Relaxed surfaces of CoRuGa2 (Fm-3m)

Miller indices refer to the conventional cell with roughly a = 5.9 Å. A slab's termination, or an adsorbate's site, needn't be the most stable one. Unless it was free, the lattice is the bulk crystal's, which may come from another functional.

A (110) slab (10 Co, 20 Ga and 10 Ru atoms), relaxed in r2SCAN:
40
Lattice="7.1962 0 0 2.3987 6.7908 0 0 0 22.7295" pbc="T T F"
Ga 1.177 0.839 7.064
Ga 3.621 2.556 7.064
Ga 5.974 4.235 7.064
Ga 8.418 5.952 7.064
Co 3.598 0 7.318
Ru 5.997 1.698 7.254
Co 1.199 3.395 7.318
Ru 3.598 5.093 7.254
Co 0 0 9.307
Ga 4.826 0.867 9.293
Ru 2.399 1.698 9.269
Ga 7.168 2.528 9.293
Co 4.797 3.395 9.307
Ga 2.427 4.263 9.293
Ru 7.196 5.093 9.269
Ga 4.769 5.924 9.293
Co 3.598 0 11.365
Ga 1.208 0.853 11.365
Ru 5.997 1.698 11.365
Ga 3.59 2.543 11.365
Co 1.199 3.395 11.365
Ga 6.005 4.248 11.365
Ru 3.598 5.093 11.365
Ga 8.387 5.938 11.365
Co 0 0 13.423
Ga 4.826 0.867 13.436
Ga 7.168 2.528 13.436
Co 4.797 3.395 13.423
Ga 2.427 4.263 13.436
Ga 4.769 5.924 13.436
Ru 2.399 1.698 13.46
Ru 7.196 5.093 13.46
Co 3.598 0 15.411
Co 1.199 3.395 15.411
Ru 5.997 1.698 15.476
Ru 3.598 5.093 15.476
Ga 1.177 0.839 15.666
Ga 3.621 2.556 15.666
Ga 5.974 4.235 15.666
Ga 8.418 5.952 15.666

A (111) slab (8 Co, 16 Ga and 8 Ru atoms, net moment 2.3 μB), relaxed in r2SCAN:
32
Lattice="4.1547 0 0 0 7.1962 0 0 0 28.0016" pbc="T T F"
Co 2.077 1.199 7.539
Ga 0 2.569 7.834
Ga 2.077 5.91 7.98
Ru 0 0.105 8.837
Ru 2.077 3.552 8.903
Ga 0 4.857 9.613
Ga 2.077 1.177 9.909
Co 0 2.426 10.615
Co 2.077 5.975 10.585
Ga 0 0.003 11.401
Ga 2.077 3.601 11.437
Ru 0 4.822 12.262
Ru 2.077 1.176 12.376
Ga 0 2.421 13.114
Ga 2.077 5.976 13.179
Co 0 0.004 14.009
Co 2.077 3.594 13.993
Ga 0 4.818 14.823
Ga 2.077 1.177 14.888
Ru 0 2.422 15.626
Ru 2.077 5.972 15.74
Ga 2.077 3.595 16.601
Ga 0 7.193 16.564
Co 2.077 1.172 17.387
Co 0 4.82 17.417
Ga 0 2.421 18.092
Ga 2.077 5.938 18.388
Ru 0 0.047 19.098
Ru 2.077 3.493 19.164
Ga 0 4.885 20.021
Ga 2.077 1.029 20.167
Co 0 2.399 20.463

A (331) slab (16 Co, 32 Ga and 16 Ru atoms, net moment 1.1 μB), relaxed in r2SCAN:
64
Lattice="8.3095 0 0 2.0774 9.0596 0 0 0 25.2081" pbc="T T F"
Co 8.318 0.754 7.519
Ga 4.27 8.549 7.532
Ga 8.215 8.53 7.517
Ru 6.238 7.089 8.009
Ru 2.088 7.196 7.974
Ga 4.118 5.723 8.059
Ga 8.366 5.722 8.081
Ga 8.299 2.983 8.638
Co 6.18 4.344 8.615
Ga 4.154 2.77 8.695
Co 2.125 4.321 8.663
Ru 6.304 1.456 9.136
Ru 1.999 1.482 9.152
Ga 4.15 0.066 9.482
Ga 2.081 8.996 9.745
Co 4.176 7.641 9.954
Co 8.292 7.634 9.951
Ga 6.231 6.236 10.313
Ga 2.078 6.251 10.283
Ru 4.152 4.767 10.544
Ru 8.311 4.768 10.549
Ga 2.078 3.303 10.935
Ga 6.23 3.32 10.854
Co 4.155 1.901 11.205
Co 8.307 1.914 11.268
Ga 2.079 0.501 11.54
Ga 6.231 0.49 11.525
Ru 6.226 8.151 11.938
Ru 2.085 8.1 12.04
Ga 4.167 6.666 12.292
Ga 8.299 6.67 12.285
Co 2.075 5.254 12.598
Co 6.234 5.253 12.61
Ga 4.142 3.841 12.916
Ga 8.32 3.837 12.924
Ru 6.224 2.407 13.168
Ru 2.083 2.356 13.27
Ga 4.153 0.947 13.668
Ga 8.311 0.957 13.683
Co 8.312 8.593 13.94
Co 4.154 8.606 14.003
Ga 6.231 7.204 14.273
Ga 2.08 7.187 14.354
Ru 4.157 5.74 14.664
Ru 8.308 5.739 14.659
Ga 2.078 4.272 14.895
Ga 6.231 4.256 14.926
Co 4.133 2.866 15.254
Co 8.327 2.873 15.257
Ga 6.229 1.511 15.464
Ga 2.082 1.381 15.726
Ru 6.311 9.025 16.056
Ru 10.315 9.051 16.072
Co 6.185 6.186 16.545
Ga 4.156 7.737 16.513
Co 2.13 6.163 16.593
Ga 8.32 7.524 16.57
Ga 4.192 4.784 17.149
Ga 8.253 4.785 17.127
Ru 6.222 3.311 17.234
Ru 2.072 3.418 17.199
Co 6.224 0.693 17.689
Ga 4.039 1.958 17.677
Ga 8.404 1.977 17.691

A (210) slab (16 Co, 32 Ga and 16 Ru atoms), relaxed in r2SCAN:
64
Lattice="7.202 0 0 2.3968 10.7279 0 0 0 24.9308" pbc="T T F"
Ga 3.409 3.134 7.326
Ga 8.208 8.498 7.326
Ru 1.142 3.812 7.975
Ru 5.941 9.176 7.975
Co 2.412 0.982 8.052
Co 7.212 6.346 8.052
Ga 7.162 1.65 8.4
Ga 5.908 4.263 8.424
Ga 4.76 7.014 8.4
Ga 3.505 9.627 8.424
Ru 4.783 2.117 9.121
Co 3.587 4.863 9.139
Ru 2.38 7.481 9.121
Co 8.386 10.227 9.139
Ga 2.364 2.74 9.893
Ga 1.265 5.339 9.897
Ga 7.164 8.104 9.893
Ga 6.064 10.703 9.897
Ru 1.21 0.542 10.465
Co 7.186 3.221 10.508
Ru 6.01 5.906 10.465
Co 4.784 8.585 10.508
Ga 6.014 1.061 11.109
Ga 4.787 3.748 11.068
Ga 3.612 6.425 11.109
Ga 2.384 9.112 11.068
Co 3.602 1.613 11.813
Co 8.401 6.977 11.813
Ru 2.437 4.29 11.888
Ru 7.236 9.654 11.888
Ga 1.195 2.132 12.468
Ga 7.205 4.841 12.462
Ga 5.994 7.496 12.468
Ga 4.803 10.205 12.462
Ru 5.964 2.683 13.042
Ru 3.561 8.047 13.042
Co 4.799 5.36 13.118
Co 2.396 10.724 13.118
Ga 4.789 0.548 13.822
Ga 2.386 5.912 13.822
Ga 3.614 3.225 13.863
Ga 8.413 8.589 13.863
Co 1.214 3.752 14.423
Co 6.014 9.116 14.423
Ru 2.391 1.067 14.466
Ru 7.19 6.431 14.466
Ga 7.136 1.634 15.034
Ga 6.036 4.233 15.037
Ga 4.733 6.998 15.034
Ga 3.634 9.597 15.037
Co 4.813 2.11 15.792
Ru 3.618 4.856 15.81
Co 2.411 7.474 15.792
Ru 8.417 10.219 15.81
Ga 2.492 2.71 16.507
Ga 1.238 5.323 16.531
Ga 7.292 8.074 16.507
Ga 6.037 10.687 16.531
Co 1.189 0.627 16.879
Co 5.988 5.991 16.879
Ru 7.259 3.161 16.956
Ru 4.856 8.525 16.956
Ga 4.991 3.839 17.605
Ga 2.589 9.203 17.605
